Relaxed structures from a DFT study of gaseous Al(nPr)Cl2; name: dichloro(propyl)aluminium

They can include metastable forms and fragments. An ion may have rearranged or come apart. Learned potentials proposed many of the starting structures.

The neutral form of Al(nPr)Cl2 (1 Al, 3 C, 2 Cl and 7 H atoms, singlet), relaxed in ωB97X-D3(BJ):
13
pbc="F F F"
Al -1.089 -0.802 -1.238
C 0.78 1.258 0.123
C 0.733 -0.108 0.809
C -0.639 -0.786 0.642
H 1.752 1.758 0.251
H 0.624 1.167 -0.973
H -0.002 1.929 0.512
H 1.52 -0.754 0.383
H 0.98 0.01 1.878
H -0.626 -1.81 1.054
H -1.416 -0.231 1.196
Cl 0.244 -1.622 -2.627
Cl -2.861 -0.01 -2.01

The cation of Al(nPr)Cl2 (1 Al, 3 C, 2 Cl and 7 H atoms, charge +1, doublet), relaxed in ωB97X-D3(BJ):
13
pbc="F F F"
Al -0.82 -0.403 -1.263
C 0.61 1.149 -0.047
C 0.687 -0.143 0.793
C -0.574 -0.96 0.828
H 1.524 1.746 0.082
H 0.646 0.985 -1.16
H -0.253 1.784 0.204
H 1.548 -0.757 0.494
H 0.851 0.162 1.85
H -0.511 -2.05 0.932
H -1.508 -0.492 1.178
Cl 0.35 -1.658 -2.364
Cl -2.549 0.638 -1.527

The anion of Al(nPr)Cl2 (1 Al, 3 C, 2 Cl and 7 H atoms, charge -1, doublet), relaxed in ωB97X-D3(BJ):
13
pbc="F F F"
Al 0.9 -2.339 -0.085
C -0.569 1.772 0.264
C -0.292 0.365 -0.279
C 0.552 -0.517 0.649
H -1.106 1.723 1.227
H 0.374 2.317 0.442
H -1.18 2.375 -0.433
H -1.254 -0.139 -0.484
H 0.21 0.449 -1.259
H 1.524 -0.026 0.852
H 0.048 -0.622 1.63
Cl 1.861 -2.066 -2.066
Cl -1.069 -3.292 -0.456
